Relaxed structures from a DFT study of the C vacancy at the perfect 60° dislocation in C (Fd-3m)

They can include metastable forms and reference structures, such as a clean host or a free molecule. Learned potentials proposed many of the starting structures, and made any amorphous part.

The defect in the dipole's cell (C575), relaxed in r2SCAN:
575
Lattice="12.0139 -12.4428 -0.6618 14.2418 12.4428 0.4701 0 0 10.0687" pbc="T T T"
C 15.709 -0.208 -0.1
C 12.978 -10.642 0.031
C 14.508 -10.134 0.046
C 10.181 -2.405 0.026
C 14.51 -2.324 0.005
C 11.558 -1.85 -0.016
C 15.946 -1.758 0
C 10.144 -10.104 0.07
C 10.248 -8.564 0.105
C 14.616 -8.58 0.077
C 16.136 -8.083 0.107
C 11.709 -8.05 0.085
C 11.746 -6.506 0.092
C 16.157 -6.494 0.11
C 13.2 -5.98 0.08
C 17.649 -5.962 0.148
C 8.873 -4.513 0.132
C 13.17 -4.424 0.06
C 17.629 -4.339 0.126
C 10.271 -3.952 0.079
C 14.615 -3.885 0.055
C 7.423 -2.126 0.141
C 7.45 -6.5 0.224
C 8.884 -6.015 0.15
C 19.131 -3.764 0.172
C 19.099 -2.112 0.153
C 7.206 -0.686 0.197
C 6.019 -4.053 0.326
C 4.586 -4.483 0.393
C 6.043 -2.595 0.359
C 20.846 -1.667 0.355
C 25.502 -0.263 0.443
C 3.331 -1.871 0.525
C 21.245 -0.13 0.484
C 22.721 0.301 0.478
C 3.571 -0.318 0.635
C 0.761 0.253 0.644
C 22.926 1.854 0.563
C 5.082 0.115 0.697
C 20.223 2.578 0.721
C 20.238 4.029 0.747
C 21.671 4.457 0.678
C 5.44 1.659 0.755
C 18.809 6.471 0.839
C 19.213 0.601 0.918
C 18.884 2.031 0.87
C 7.201 2.148 0.903
C 7.14 3.776 0.882
C 8.642 4.355 0.928
C 17.396 4.469 0.911
C 8.616 5.968 0.912
C 17.38 5.982 0.904
C 10.333 1.78 1.038
C 11.76 2.333 1.037
C 16.081 2.399 1.017
C 11.653 3.892 0.996
C 15.991 3.938 0.971
C 13.094 4.423 0.994
C 13.063 5.977 0.982
C 10.109 6.497 0.954
C 14.515 6.497 0.971
C 14.551 8.04 0.986
C 10.13 8.08 0.966
C 16.011 8.548 0.967
C 11.648 8.575 0.998
C 11.756 10.126 1.037
C 16.114 10.091 1.01
C 9.235 -0.343 1.142
C 10.588 0.221 1.124
C 14.93 0.29 1.137
C 14.705 1.845 1.058
C 13.284 10.633 1.051
C 13.728 -1.817 1.24
C 13.53 -0.26 1.162
C 17.95 -0.125 1.151
C 10.812 -10.63 1.307
C 12.301 -10.117 1.303
C 12.412 -8.569 1.333
C 13.901 -8.055 1.336
C 13.933 -6.496 1.341
C 11.003 -4.453 1.338
C 15.379 -4.398 1.333
C 12.422 -3.915 1.31
C 12.319 -2.359 1.26
C 16.756 -2.27 1.302
C 9.449 -1.923 1.282
C 18.241 -1.662 1.323
C 9.562 -8.037 1.385
C 9.595 -6.518 1.394
C 18.397 -6.497 1.434
C 11.028 -5.993 1.358
C 15.411 -5.974 1.354
C 8.168 -4.056 1.418
C 16.849 -3.843 1.352
C 8.132 -2.588 1.359
C 6.732 -6.011 1.523
C 6.738 -4.535 1.534
C 19.884 -4.31 1.474
C 21.417 -3.825 1.557
C 21.506 -2.257 1.605
C 23.1 -1.78 1.65
C 3.893 -3.949 1.69
C 3.961 -2.431 1.741
C 5.365 -2.018 1.703
C 23.353 -0.236 1.716
C 24.855 0.264 1.724
C 20.58 0.515 1.689
C 7.132 -0.627 1.897
C 5.663 -0.501 1.936
C 1.42 -0.276 1.893
C 2.943 0.224 1.915
C 20.87 2.002 1.901
C 22.289 2.414 1.86
C 22.364 3.93 1.9
C 3.175 1.767 1.965
C 4.771 2.239 2.011
C 4.852 3.817 2.04
C 6.383 4.313 2.107
C 19.528 4.503 2.052
C 19.527 5.982 2.063
C 7.867 6.501 2.143
C 8.037 1.68 2.224
C 18.181 2.455 2.202
C 9.419 3.852 2.216
C 18.122 3.978 2.154
C 10.887 4.402 2.238
C 15.258 4.445 2.23
C 10.854 5.974 2.226
C 15.233 5.983 2.219
C 12.33 6.493 2.24
C 16.666 6.5 2.181
C 16.698 8.02 2.2
C 8.342 0.147 2.299
C 12.538 1.817 2.318
C 16.84 1.889 2.277
C 9.518 2.282 2.255
C 13.943 2.356 2.299
C 13.84 3.91 2.256
C 12.363 8.049 2.254
C 13.851 8.561 2.258
C 13.962 10.108 2.297
C 15.453 10.618 2.295
C 11.352 -0.289 2.414
C 15.736 -0.227 2.429
C 12.744 0.256 2.394
C 17.14 0.353 2.402
C 10.184 -2.406 2.547
C 14.508 -2.332 2.523
C 11.56 -1.851 2.505
C 15.944 -1.779 2.52
C 12.977 -10.642 2.55
C 10.148 -10.103 2.587
C 14.505 -10.134 2.564
C 10.251 -8.562 2.623
C 14.614 -8.581 2.594
C 16.134 -8.084 2.624
C 11.71 -8.05 2.603
C 11.747 -6.506 2.609
C 16.154 -6.498 2.627
C 13.2 -5.982 2.597
C 13.169 -4.427 2.577
C 17.621 -4.353 2.645
C 10.272 -3.953 2.602
C 14.612 -3.892 2.572
C 7.386 -2.047 2.571
C 7.451 -6.503 2.744
C 8.887 -6.019 2.677
C 17.646 -5.966 2.666
C 8.876 -4.52 2.66
C 19.123 -3.775 2.694
C 19.071 -2.147 2.673
C 6.022 -4.031 2.839
C 4.588 -4.47 2.908
C 6.041 -2.556 2.862
C 20.808 -1.67 2.85
C 21.119 -0.126 2.934
C 3.339 -1.872 3.048
C 25.509 -0.263 2.966
C 22.684 0.311 2.974
C 22.929 1.859 3.077
C 3.596 -0.324 3.168
C 5.183 0.116 3.234
C 0.76 0.252 3.165
C 20.226 2.541 3.248
C 21.674 4.452 3.198
C 5.473 1.66 3.278
C 20.24 4.014 3.265
C 7.197 2.142 3.421
C 7.142 3.776 3.402
C 8.642 4.355 3.446
C 17.388 4.496 3.42
C 8.616 5.968 3.43
C 17.376 5.998 3.413
C 18.81 6.484 3.355
C 18.879 2.024 3.51
C 16.079 2.394 3.522
C 11.65 3.89 3.513
C 15.989 3.941 3.478
C 13.092 4.423 3.509
C 13.062 5.977 3.498
C 10.109 6.495 3.473
C 14.515 6.498 3.487
C 14.551 8.041 3.503
C 10.131 8.076 3.485
C 16.012 8.548 3.485
C 11.65 8.573 3.518
C 16.116 10.091 3.532
C 9.146 -0.363 3.65
C 10.541 0.22 3.629
C 14.915 0.284 3.648
C 10.322 1.776 3.552
C 14.701 1.844 3.565
C 11.754 2.329 3.552
C 11.763 10.123 3.558
C 13.287 10.632 3.572
C 13.523 -0.261 3.67
C 10.808 -10.63 3.827
C 12.299 -10.118 3.822
C 12.421 -3.917 3.828
C 12.318 -2.362 3.777
C 16.742 -2.285 3.826
C 9.43 -1.909 3.79
C 13.723 -1.821 3.756
C 17.923 -0.156 3.771
C 12.41 -8.57 3.852
C 13.899 -8.056 3.855
C 9.563 -8.039 3.905
C 9.597 -6.523 3.913
C 13.931 -6.499 3.86
C 11.028 -5.995 3.876
C 15.408 -5.978 3.872
C 11.004 -4.455 3.856
C 15.374 -4.405 3.852
C 8.149 -4.018 3.921
C 16.841 -3.853 3.872
C 8.096 -2.503 3.86
C 18.223 -1.685 3.859
C 18.395 -6.498 3.953
C 6.732 -6.003 4.037
C 6.735 -4.524 4.047
C 19.88 -4.313 3.992
C 21.412 -3.822 4.07
C 21.495 -2.251 4.111
C 3.9 -3.945 4.209
C 5.409 -2.01 4.229
C 23.089 -1.777 4.159
C 23.323 -0.235 4.222
C 24.842 0.265 4.237
C 20.604 0.487 4.205
C 19.131 0.612 4.196
C 3.982 -2.424 4.264
C 1.415 -0.276 4.408
C 2.933 0.223 4.426
C 20.894 2.002 4.416
C 22.299 2.414 4.379
C 22.367 3.93 4.419
C 5.759 -0.535 4.515
C 3.173 1.768 4.477
C 4.772 2.242 4.525
C 4.852 3.817 4.556
C 6.382 4.314 4.625
C 19.52 4.515 4.564
C 19.527 5.99 4.577
C 18.123 2.575 4.711
C 9.417 3.848 4.734
C 18.089 4.04 4.663
C 15.254 4.449 4.743
C 10.853 5.974 4.743
C 15.232 5.986 4.734
C 7.866 6.5 4.662
C 16.665 6.504 4.699
C 16.701 8.024 4.719
C 8.036 1.658 4.753
C 12.533 1.818 4.831
C 16.803 1.917 4.785
C 9.516 2.274 4.773
C 13.936 2.357 4.81
C 13.837 3.912 4.771
C 10.886 4.4 4.756
C 12.33 6.493 4.758
C 12.362 8.049 4.773
C 13.85 8.56 4.777
C 13.96 10.108 4.816
C 15.449 10.618 4.813
C 11.346 -0.29 4.923
C 15.664 -0.225 4.94
C 8.394 0.104 4.888
C 12.737 0.257 4.901
C 17.016 0.338 4.92
C 14.498 -2.337 5.042
C 11.557 -1.851 5.018
C 15.924 -1.781 5.038
C 12.976 -10.643 5.069
C 10.141 -10.107 5.109
C 14.507 -10.135 5.083
C 10.246 -8.566 5.142
C 14.614 -8.582 5.113
C 11.708 -8.052 5.122
C 16.134 -8.085 5.143
C 11.744 -6.508 5.128
C 16.153 -6.499 5.146
C 13.198 -5.984 5.116
C 13.166 -4.429 5.096
C 10.27 -3.953 5.114
C 14.607 -3.895 5.091
C 10.18 -2.405 5.06
C 8.884 -6.016 5.186
C 17.645 -5.967 5.185
C 8.873 -4.513 5.167
C 17.618 -4.354 5.165
C 19.119 -3.775 5.215
C 7.424 -2.126 5.176
C 19.056 -2.149 5.189
C 7.206 -0.686 5.231
C 7.45 -6.5 5.26
C 4.585 -4.479 5.429
C 6.019 -4.051 5.362
C 6.043 -2.594 5.395
C 20.818 -1.669 5.363
C 21.161 -0.135 5.448
C 25.492 -0.263 5.485
C 22.675 0.303 5.502
C 3.331 -1.871 5.56
C 22.92 1.852 5.599
C 3.571 -0.318 5.67
C 5.083 0.115 5.732
C 0.757 0.253 5.684
C 20.208 2.572 5.748
C 21.67 4.457 5.712
C 5.44 1.659 5.79
C 20.236 4.028 5.776
C 19.029 0.683 5.887
C 7.201 2.148 5.938
C 18.819 2.121 5.928
C 7.14 3.776 5.916
C 17.376 4.505 5.946
C 8.615 5.968 5.947
C 17.37 6.001 5.941
C 18.806 6.477 5.877
C 16.054 2.412 6.033
C 11.651 3.892 6.03
C 15.977 3.951 5.995
C 8.642 4.355 5.963
C 13.092 4.425 6.027
C 13.062 5.977 6.016
C 10.107 6.498 5.99
C 14.514 6.498 6.005
C 14.551 8.041 6.021
C 10.127 8.082 6.002
C 16.011 8.549 6.003
C 11.645 8.576 6.035
C 16.114 10.091 6.046
C 10.331 1.78 6.072
C 14.684 1.85 6.081
C 11.757 2.334 6.07
C 11.75 10.129 6.076
C 13.279 10.634 6.091
C 9.234 -0.343 6.176
C 13.508 -0.259 6.195
C 17.837 -0.097 6.205
C 10.587 0.221 6.158
C 14.892 0.29 6.17
C 10.801 -10.631 6.347
C 12.296 -10.118 6.34
C 12.418 -3.918 6.346
C 12.314 -2.362 6.296
C 16.742 -2.269 6.343
C 9.448 -1.924 6.316
C 13.718 -1.82 6.275
C 12.409 -8.57 6.369
C 13.899 -8.056 6.372
C 9.552 -8.045 6.421
C 9.589 -6.524 6.43
C 13.931 -6.498 6.377
C 11.024 -5.997 6.394
C 15.409 -5.975 6.39
C 11 -4.456 6.374
C 15.375 -4.4 6.37
C 16.843 -3.844 6.391
C 8.131 -2.589 6.394
C 18.217 -1.649 6.362
C 18.395 -6.498 6.471
C 19.878 -4.311 6.511
C 8.166 -4.058 6.453
C 6.728 -6.015 6.559
C 6.737 -4.537 6.57
C 21.407 -3.818 6.591
C 21.48 -2.24 6.634
C 3.893 -3.949 6.726
C 5.365 -2.017 6.738
C 23.072 -1.774 6.685
C 20.449 0.509 6.658
C 3.961 -2.43 6.777
C 23.288 -0.234 6.756
C 24.828 0.267 6.763
C 7.132 -0.627 6.932
C 1.419 -0.277 6.929
C 20.829 1.968 6.922
C 22.26 2.395 6.891
C 22.348 3.915 6.934
C 5.664 -0.501 6.971
C 2.943 0.223 6.95
C 3.175 1.767 7
C 4.771 2.239 7.046
C 4.852 3.816 7.076
C 6.382 4.312 7.143
C 19.515 4.494 7.086
C 19.524 5.977 7.1
C 18.12 2.515 7.215
C 18.091 4.014 7.186
C 7.866 6.5 7.18
C 16.663 6.506 7.221
C 16.697 8.022 7.238
C 8.342 0.147 7.334
C 8.037 1.68 7.259
C 16.782 1.93 7.28
C 9.518 2.282 7.29
C 13.934 2.36 7.332
C 9.419 3.852 7.251
C 13.835 3.913 7.291
C 10.887 4.403 7.273
C 15.251 4.45 7.264
C 10.853 5.975 7.26
C 15.23 5.986 7.254
C 12.33 6.494 7.275
C 12.361 8.05 7.289
C 13.85 8.56 7.293
C 13.96 10.108 7.333
C 15.452 10.618 7.331
C 12.736 0.258 7.431
C 17.054 0.402 7.412
C 12.532 1.819 7.353
C 11.557 -1.852 7.541
C 11.348 -0.289 7.451
C 15.686 -0.207 7.455
C 12.975 -10.642 7.584
C 10.131 -10.107 7.624
C 14.505 -10.133 7.599
C 14.615 -8.58 7.629
C 11.706 -8.052 7.638
C 11.744 -6.507 7.645
C 13.199 -5.981 7.632
C 13.168 -4.426 7.613
C 10.269 -3.958 7.637
C 14.612 -3.887 7.609
C 10.181 -2.408 7.583
C 14.504 -2.326 7.561
C 7.386 -2.048 7.606
C 15.936 -1.757 7.555
C 10.241 -8.567 7.658
C 16.135 -8.083 7.66
C 16.156 -6.495 7.663
C 8.878 -6.03 7.711
C 17.647 -5.963 7.703
C 8.871 -4.526 7.695
C 17.624 -4.343 7.681
C 19.118 -3.769 7.731
C 19.085 -2.124 7.705
C 7.437 -6.521 7.779
C 4.588 -4.472 7.944
C 6.021 -4.033 7.873
C 6.041 -2.557 7.897
C 20.746 -1.669 7.886
C 25.498 -0.263 7.997
C 20.911 -0.133 8.01
C 22.618 0.323 8.035
C 3.339 -1.872 8.083
C 22.893 1.852 8.118
C 3.596 -0.324 8.203
C 0.756 0.253 8.196
C 21.65 4.42 8.23
C 5.184 0.116 8.269
C 5.474 1.66 8.312
C 20.158 2.438 8.269
C 20.205 3.963 8.296
C 18.757 1.958 8.432
C 7.142 3.776 8.436
C 18.809 6.48 8.391
C 7.197 2.142 8.455
C 11.65 3.891 8.549
C 15.982 3.947 8.517
C 8.642 4.355 8.481
C 13.092 4.423 8.546
C 17.385 4.494 8.462
C 8.616 5.968 8.464
C 13.061 5.977 8.534
C 17.374 5.997 8.457
C 10.108 6.498 8.507
C 14.514 6.497 8.524
C 14.551 8.04 8.539
C 10.127 8.082 8.518
C 16.012 8.548 8.522
C 10.322 1.776 8.588
C 14.693 1.852 8.603
C 11.755 2.33 8.589
C 16.064 2.409 8.557
C 11.646 8.576 8.55
C 11.752 10.127 8.59
C 16.116 10.091 8.567
C 13.281 10.633 8.604
C 9.146 -0.364 8.685
C 13.521 -0.257 8.712
C 17.881 0.101 8.667
C 10.541 0.22 8.665
C 14.909 0.294 8.685
C 12.318 -2.361 8.813
C 9.429 -1.91 8.825
C 13.724 -1.817 8.793
C 10.804 -10.63 8.857
C 12.298 -10.117 8.854
C 12.41 -8.568 8.885
C 13.901 -8.053 8.888
C 9.553 -8.047 8.938
C 9.591 -6.529 8.947
C 13.934 -6.493 8.894
C 11.025 -5.997 8.91
C 15.415 -5.968 8.906
C 11.002 -4.457 8.89
C 15.383 -4.385 8.886
C 12.421 -3.916 8.863
C 16.863 -3.82 8.905
C 8.095 -2.505 8.894
C 16.765 -2.215 8.853
C 18.301 -1.561 8.867
C 18.396 -6.496 8.986
C 19.882 -4.31 9.025
C 8.147 -4.021 8.955
C 6.728 -6.012 9.07
C 6.733 -4.53 9.08
C 21.411 -3.818 9.105
C 21.488 -2.242 9.149
C 3.901 -3.946 9.244
C 23.082 -1.774 9.19
C 3.982 -2.424 9.298
C 5.409 -2.01 9.263
C 23.313 -0.234 9.255
C 24.84 0.266 9.264
C 1.416 -0.276 9.439
C 22.263 2.395 9.417
C 5.759 -0.535 9.549
C 2.933 0.224 9.458
C 20.503 0.504 9.476
C 3.174 1.768 9.511
C 20.825 1.97 9.487
C 22.349 3.914 9.455
C 4.773 2.242 9.559
C 4.852 3.818 9.59
C 19.519 4.492 9.595
C 19.526 5.977 9.608
C 18.145 2.484 9.714
C 18.107 3.991 9.689
C 6.383 4.315 9.659
C 7.867 6.501 9.696
C 16.668 6.498 9.738
C 8.036 1.657 9.787
C 16.801 1.924 9.835
C 9.516 2.274 9.808
C 9.417 3.848 9.768
C 13.84 3.911 9.81
C 10.886 4.4 9.79
C 15.258 4.445 9.784
C 10.853 5.974 9.777
C 15.234 5.983 9.773
C 12.33 6.493 9.792
C 12.361 8.049 9.805
C 16.702 8.021 9.756
C 13.849 8.56 9.81
C 13.959 10.108 9.847
C 15.449 10.618 9.845
C 8.394 0.104 9.922
C 12.742 0.258 9.94
C 17.084 0.397 9.915
C 12.537 1.818 9.87
C 13.942 2.358 9.852
C 11.35 -0.29 9.961
